Relaxed structures from a DFT study of atomic O adsorbed on Si-terminated tetragonal MoSi2(112) precovered with 12.1 O per nm²

They can include metastable forms and reference structures, such as a clean host or a free molecule. Learned potentials proposed many of the starting structures, and made any amorphous part.

A slab (Mo24O16Si60), relaxed in rev-vdW-DF2 with the first 48 atoms held:
100
Lattice="12.8556 0 0 -3.222 9.6417 0 0 0 22.5" pbc="T T F"
Si 3.178 3.18 6
Si 9.606 3.18 6
Si -0.039 6.394 6
Si 6.389 6.394 6
Si 3.172 9.608 6
Si 9.6 9.608 6
Si 5.609 2.397 6.673
Si 12.036 2.397 6.673
Si 2.392 5.611 6.673
Si 8.82 5.611 6.673
Si -0.825 8.825 6.673
Si 5.603 8.825 6.673
Mo 1.581 1.583 7.321
Mo 8.009 1.583 7.321
Mo 4.793 4.797 7.321
Mo 11.22 4.797 7.321
Mo 1.576 8.011 7.321
Mo 8.004 8.011 7.321
Si 3.982 0.769 7.968
Si 10.41 0.769 7.968
Si 0.765 3.983 7.968
Si 7.193 3.983 7.968
Si 3.977 7.197 7.968
Si 10.404 7.197 7.968
Si 3.196 3.199 8.641
Si 9.624 3.199 8.641
Si -0.02 6.413 8.641
Si 6.407 6.413 8.641
Si 3.191 9.627 8.641
Si 9.619 9.627 8.641
Mo 5.597 2.385 9.289
Mo 12.024 2.385 9.289
Mo 2.38 5.599 9.289
Mo 8.808 5.599 9.289
Mo -0.836 8.813 9.289
Mo 5.591 8.813 9.289
Si 1.57 1.571 9.937
Si 7.997 1.571 9.937
Si 4.781 4.785 9.937
Si 11.209 4.785 9.937
Si 1.564 7.999 9.937
Si 7.992 7.999 9.937
Si 4 0.787 10.609
Si 10.428 0.787 10.609
Si 0.784 4.001 10.609
Si 7.212 4.001 10.609
Si 3.995 7.215 10.609
Si 10.423 7.215 10.609
Mo 3.194 3.209 11.215
Mo 9.609 3.197 11.219
Mo -0.032 6.422 11.206
Mo 6.422 6.398 11.213
Mo 3.2 9.626 11.19
Mo 9.617 9.61 11.199
Si 5.61 2.325 11.994
Si 11.982 2.384 12.005
Si 8.786 5.597 12.031
Si 2.366 5.627 12.124
Si -0.848 8.775 12.053
Si 5.606 8.8 12.072
Si 1.662 1.61 12.456
Si 8.084 1.657 12.536
Si -1.484 4.803 12.485
Si 4.862 4.896 12.502
Si 1.698 8.125 12.54
Si 8.12 8.067 12.551
Mo 10.432 0.779 13.136
Mo 0.801 3.918 13.08
Mo 3.989 0.808 13.179
Mo 7.121 4.018 13.203
Mo 10.443 7.146 13.193
Mo 4.052 7.192 13.189
Si 5.233 2.724 14.501
Si 2.502 2.594 14.561
Si 8.777 5.312 14.598
Si -2.631 9.146 14.558
O 12.396 0.777 14.702
Si 0.849 5.708 14.719
O -0.004 7.121 14.831
O 7.198 5.74 14.91
O 3.937 9.197 14.907
Si -0.092 2.498 14.99
O 8.847 3.712 15.026
O 9.975 6.249 15.047
Si 5.62 9.586 15.049
Si 5.641 0.305 15.12
Si 9.869 2.338 15.1
O 3.792 3.717 15.141
Si 5.821 6.744 15.058
Si 0.14 8.815 15.057
Si 3.626 5.511 15.153
O 6.249 8.193 15.734
O -1.403 9.172 15.658
O 5.898 1.834 15.769
O 1.371 2.365 15.832
O 11.324 2.845 15.771
O 2.113 5.744 15.803
O 9.044 1.251 16.078
O 1.436 9.009 16.103
O 4.886 5.882 16.159

A slab (Mo24O16Si60), relaxed in rev-vdW-DF2 with the first 48 atoms held:
100
Lattice="12.8556 0 0 -3.222 9.6417 0 0 0 22.5" pbc="T T F"
Si 3.178 3.18 6
Si 9.606 3.18 6
Si -0.039 6.394 6
Si 6.389 6.394 6
Si 3.172 9.608 6
Si 9.6 9.608 6
Si 5.609 2.397 6.673
Si 12.036 2.397 6.673
Si 2.392 5.611 6.673
Si 8.82 5.611 6.673
Si -0.825 8.825 6.673
Si 5.603 8.825 6.673
Mo 1.581 1.583 7.321
Mo 8.009 1.583 7.321
Mo 4.793 4.797 7.321
Mo 11.22 4.797 7.321
Mo 1.576 8.011 7.321
Mo 8.004 8.011 7.321
Si 3.982 0.769 7.968
Si 10.41 0.769 7.968
Si 0.765 3.983 7.968
Si 7.193 3.983 7.968
Si 3.977 7.197 7.968
Si 10.404 7.197 7.968
Si 3.196 3.199 8.641
Si 9.624 3.199 8.641
Si -0.02 6.413 8.641
Si 6.407 6.413 8.641
Si 3.191 9.627 8.641
Si 9.619 9.627 8.641
Mo 5.597 2.385 9.289
Mo 12.024 2.385 9.289
Mo 2.38 5.599 9.289
Mo 8.808 5.599 9.289
Mo -0.836 8.813 9.289
Mo 5.591 8.813 9.289
Si 1.57 1.571 9.937
Si 7.997 1.571 9.937
Si 4.781 4.785 9.937
Si 11.209 4.785 9.937
Si 1.564 7.999 9.937
Si 7.992 7.999 9.937
Si 4 0.787 10.609
Si 10.428 0.787 10.609
Si 0.784 4.001 10.609
Si 7.212 4.001 10.609
Si 3.995 7.215 10.609
Si 10.423 7.215 10.609
Mo 3.189 3.199 11.189
Mo -0.018 6.424 11.179
Mo 6.385 6.411 11.189
Mo 3.19 9.627 11.242
Mo 9.626 9.631 11.263
Mo 9.642 3.184 11.379
Si 8.767 5.628 11.941
Si 5.557 8.78 11.949
Si -0.787 2.372 11.989
Si 2.403 5.579 11.985
Si 5.574 2.411 12.065
Si -0.777 8.779 12.091
Si -1.535 4.881 12.531
Si 4.838 4.923 12.525
Si 8.045 7.986 12.503
Si 8.114 1.569 12.553
Si 1.692 1.685 12.58
Si 1.625 8.112 12.556
Mo 10.44 0.624 13.143
Mo 0.798 4.029 13.103
Mo 10.389 7.161 13.067
Mo 4.023 0.82 13.232
Mo 7.157 4.062 13.158
Mo 3.898 7.253 13.223
Si 9.741 9.303 13.794
Si 9.864 3.115 14.071
O 8.835 1.756 14.259
Si 5.699 8.684 14.463
Si 2.139 5.828 14.574
O 8.859 4.289 14.709
O 0.42 5.679 14.728
O 12.281 0.834 14.764
O 4.087 9.117 14.803
Si -0.187 2.509 14.851
O 3.863 2.68 14.883
O 5.483 7.051 14.889
Si 5.945 0.464 14.997
Si 5.496 3.272 15.02
Si 6.481 5.671 15.042
Si 9.333 5.931 15.017
Si -1.032 6.599 15.019
Si 2.292 3.369 15.066
O 11.098 3.009 15.196
Si 0.492 9.063 15.241
O 6.296 1.951 15.648
O 7.862 6.332 15.713
O 2.672 4.822 15.807
O -0.327 7.833 15.907
O 1.109 2.537 15.954
O 5.642 4.598 16.027
O 10.676 5.882 16.031
O 1.839 9.274 16.175

A slab (Mo24O16Si60), relaxed in rev-vdW-DF2 with the first 48 atoms held:
100
Lattice="12.8556 0 0 -3.222 9.6417 0 0 0 22.5" pbc="T T F"
Si 3.178 3.18 6
Si 9.606 3.18 6
Si -0.039 6.394 6
Si 6.389 6.394 6
Si 3.172 9.608 6
Si 9.6 9.608 6
Si 5.609 2.397 6.673
Si 12.036 2.397 6.673
Si 2.392 5.611 6.673
Si 8.82 5.611 6.673
Si -0.825 8.825 6.673
Si 5.603 8.825 6.673
Mo 1.581 1.583 7.321
Mo 8.009 1.583 7.321
Mo 4.793 4.797 7.321
Mo 11.22 4.797 7.321
Mo 1.576 8.011 7.321
Mo 8.004 8.011 7.321
Si 3.982 0.769 7.968
Si 10.41 0.769 7.968
Si 0.765 3.983 7.968
Si 7.193 3.983 7.968
Si 3.977 7.197 7.968
Si 10.404 7.197 7.968
Si 3.196 3.199 8.641
Si 9.624 3.199 8.641
Si -0.02 6.413 8.641
Si 6.407 6.413 8.641
Si 3.191 9.627 8.641
Si 9.619 9.627 8.641
Mo 5.597 2.385 9.289
Mo 12.024 2.385 9.289
Mo 2.38 5.599 9.289
Mo 8.808 5.599 9.289
Mo -0.836 8.813 9.289
Mo 5.591 8.813 9.289
Si 1.57 1.571 9.937
Si 7.997 1.571 9.937
Si 4.781 4.785 9.937
Si 11.209 4.785 9.937
Si 1.564 7.999 9.937
Si 7.992 7.999 9.937
Si 4 0.787 10.609
Si 10.428 0.787 10.609
Si 0.784 4.001 10.609
Si 7.212 4.001 10.609
Si 3.995 7.215 10.609
Si 10.423 7.215 10.609
Mo 3.18 3.212 11.193
Mo 9.597 3.218 11.207
Mo -0.02 6.403 11.195
Mo 3.194 9.624 11.178
Mo 6.413 6.392 11.256
Mo 9.619 9.6 11.35
Si 5.625 2.337 11.959
Si 11.951 2.414 11.998
Si 8.801 5.588 12.031
Si -0.764 8.72 11.978
Si 5.561 8.854 11.985
Si 2.375 5.608 12.121
Si -1.55 4.822 12.435
Si 1.686 1.702 12.525
Si 8.066 1.678 12.525
Si 4.821 4.876 12.531
Si 1.709 8.106 12.525
Si 8.065 7.986 12.674
Mo 4.03 0.774 13.079
Mo 0.733 3.999 13.141
Mo 10.387 0.794 13.15
Mo 7.099 4.01 13.221
Mo 4.05 7.246 13.202
Mo 10.475 7.112 13.285
Si -2.771 9.625 13.893
Si 6.261 7.14 14.326
Si 5.368 2.584 14.529
Si 8.756 5.379 14.549
Si 0.474 5.866 14.608
O -0.5 7.219 14.63
O 12.168 0.928 14.682
O 3.664 2.299 14.667
Si -0.118 8.888 14.826
O 7.151 5.777 14.862
O 3.864 9.075 14.886
Si -0.245 2.601 15.034
Si 2.301 3.289 15
O 8.739 3.765 14.962
Si 3.109 5.915 15.024
Si 5.515 9.626 15.031
Si 5.541 0.15 15.059
Si 9.749 2.381 15.066
O 9.943 6.292 15.103
O -1.708 9.337 15.161
O 6.25 8.227 15.606
O 3.298 4.446 15.743
O 1.637 6.368 15.666
O 5.937 1.615 15.77
O 11.154 2.964 15.768
O 8.916 1.294 16.05
O 1.148 2.568 16.006
O 1.109 9.033 15.97

A slab (Mo24O16Si60), relaxed in rev-vdW-DF2 with the first 48 atoms held:
100
Lattice="12.8556 0 0 -3.222 9.6417 0 0 0 22.5" pbc="T T F"
Si 3.178 3.18 6
Si 9.606 3.18 6
Si -0.039 6.394 6
Si 6.389 6.394 6
Si 3.172 9.608 6
Si 9.6 9.608 6
Si 5.609 2.397 6.673
Si 12.036 2.397 6.673
Si 2.392 5.611 6.673
Si 8.82 5.611 6.673
Si -0.825 8.825 6.673
Si 5.603 8.825 6.673
Mo 1.581 1.583 7.321
Mo 8.009 1.583 7.321
Mo 4.793 4.797 7.321
Mo 11.22 4.797 7.321
Mo 1.576 8.011 7.321
Mo 8.004 8.011 7.321
Si 3.982 0.769 7.968
Si 10.41 0.769 7.968
Si 0.765 3.983 7.968
Si 7.193 3.983 7.968
Si 3.977 7.197 7.968
Si 10.404 7.197 7.968
Si 3.196 3.199 8.641
Si 9.624 3.199 8.641
Si -0.02 6.413 8.641
Si 6.407 6.413 8.641
Si 3.191 9.627 8.641
Si 9.619 9.627 8.641
Mo 5.597 2.385 9.289
Mo 12.024 2.385 9.289
Mo 2.38 5.599 9.289
Mo 8.808 5.599 9.289
Mo -0.836 8.813 9.289
Mo 5.591 8.813 9.289
Si 1.57 1.571 9.937
Si 7.997 1.571 9.937
Si 4.781 4.785 9.937
Si 11.209 4.785 9.937
Si 1.564 7.999 9.937
Si 7.992 7.999 9.937
Si 4 0.787 10.609
Si 10.428 0.787 10.609
Si 0.784 4.001 10.609
Si 7.212 4.001 10.609
Si 3.995 7.215 10.609
Si 10.423 7.215 10.609
Mo 3.192 3.185 11.195
Mo 9.608 3.199 11.202
Mo -0.003 6.403 11.177
Mo 6.396 6.432 11.206
Mo 3.173 9.623 11.233
Mo 9.615 9.605 11.347
Si 5.588 2.42 12.01
Si 11.965 2.429 12.028
Si 2.414 5.553 11.982
Si 8.85 5.57 11.975
Si -0.733 8.729 11.964
Si 5.495 8.845 11.968
Si 8.026 1.692 12.531
Si -1.518 4.862 12.492
Si 4.861 4.902 12.539
Si 1.658 8.058 12.527
Si 7.869 8.07 12.465
Si 1.687 1.681 12.568
Mo 0.827 3.982 13.136
Mo 7.187 4.056 13.119
Mo 4.019 0.78 13.209
Mo 10.311 0.837 13.203
Mo 10.471 7.124 13.188
Mo 3.94 7.225 13.24
Si 9.544 9.42 13.814
O 8.609 7.95 14.046
Si 6.05 0.498 14.527
Si 5.676 8.752 14.477
Si 2.271 5.732 14.582
Si 10.06 2.725 14.694
Si -0.405 9.004 14.716
O 12.119 0.941 14.778
O 3.98 2.605 14.82
O 9.049 4.021 14.79
O 0.552 5.496 14.78
O -2.08 8.827 14.783
O 3.974 8.944 14.832
O 5.681 7.091 14.917
Si -0.054 2.518 14.982
Si 5.632 3.2 14.97
Si 2.427 3.269 15.035
Si -0.852 6.387 15.048
Si 6.619 5.638 15.059
Si 9.489 5.676 15.106
O 6.321 1.756 15.571
O 11.367 3.106 15.645
O -0.059 7.732 15.706
O 2.805 4.711 15.799
O 8.045 6.078 15.835
O 1.32 2.369 15.959
O 5.766 4.513 16.007
O 10.845 5.774 16.105

A slab (Mo24O15Si60), relaxed in rev-vdW-DF2 with the first 48 atoms held:
99
Lattice="12.8556 0 0 -3.222 9.6417 0 0 0 22.5" pbc="T T F"
Si 3.178 3.18 6
Si 9.606 3.18 6
Si -0.039 6.394 6
Si 6.389 6.394 6
Si 3.172 9.608 6
Si 9.6 9.608 6
Si 5.609 2.397 6.673
Si 12.036 2.397 6.673
Si 2.392 5.611 6.673
Si 8.82 5.611 6.673
Si -0.825 8.825 6.673
Si 5.603 8.825 6.673
Mo 1.581 1.583 7.321
Mo 8.009 1.583 7.321
Mo 4.793 4.797 7.321
Mo 11.22 4.797 7.321
Mo 1.576 8.011 7.321
Mo 8.004 8.011 7.321
Si 3.982 0.769 7.968
Si 10.41 0.769 7.968
Si 0.765 3.983 7.968
Si 7.193 3.983 7.968
Si 3.977 7.197 7.968
Si 10.404 7.197 7.968
Si 3.196 3.199 8.641
Si 9.624 3.199 8.641
Si -0.02 6.413 8.641
Si 6.407 6.413 8.641
Si 3.191 9.627 8.641
Si 9.619 9.627 8.641
Mo 5.597 2.385 9.289
Mo 12.024 2.385 9.289
Mo 2.38 5.599 9.289
Mo 8.808 5.599 9.289
Mo -0.836 8.813 9.289
Mo 5.591 8.813 9.289
Si 1.57 1.571 9.937
Si 7.997 1.571 9.937
Si 4.781 4.785 9.937
Si 11.209 4.785 9.937
Si 1.564 7.999 9.937
Si 7.992 7.999 9.937
Si 4 0.787 10.609
Si 10.428 0.787 10.609
Si 0.784 4.001 10.609
Si 7.212 4.001 10.609
Si 3.995 7.215 10.609
Si 10.423 7.215 10.609
Mo 3.191 3.198 11.193
Mo -0.023 6.424 11.184
Mo 6.382 6.414 11.192
Mo 3.199 9.625 11.235
Mo 9.618 9.634 11.255
Mo 9.638 3.176 11.361
Si -0.764 2.373 11.914
Si 2.398 5.577 11.992
Si 8.771 5.649 11.953
Si 5.575 8.763 11.966
Si 5.563 2.428 12.059
Si -0.789 8.792 12.102
Si 8.007 1.6 12.473
Si 4.847 4.921 12.529
Si 8.038 8.025 12.512
Si 1.681 1.645 12.582
Si -1.547 4.905 12.555
Si 1.636 8.108 12.559
Mo 0.787 4.027 13.102
Mo 10.363 7.207 13.075
Mo 10.419 0.655 13.189
Mo 4.042 0.816 13.223
Mo 7.18 4.055 13.154
Mo 3.912 7.237 13.234
Si 9.831 3.042 13.948
Si 9.595 9.47 13.883
O 8.678 1.722 14.128
Si 5.715 8.694 14.516
Si -0.033 2.207 14.642
Si 2.148 5.799 14.592
O 0.429 5.685 14.716
O 8.973 4.21 14.751
O 4.084 9.077 14.841
O 11.083 2.333 14.892
O 3.869 2.666 14.856
O 5.533 7.041 14.888
Si 5.952 0.447 15.007
Si 5.5 3.253 15.012
Si 9.372 5.883 15.015
Si -1.023 6.597 15.002
Si 2.282 3.32 15.056
Si 6.502 5.643 15.052
Si 0.484 9.064 15.232
O 6.292 1.938 15.66
O 7.9 6.246 15.736
O 2.628 4.761 15.828
O 1.157 2.361 15.884
O -0.341 7.839 15.898
O 5.629 4.583 16.019
O 10.733 5.807 16.009
O 1.823 9.271 16.177
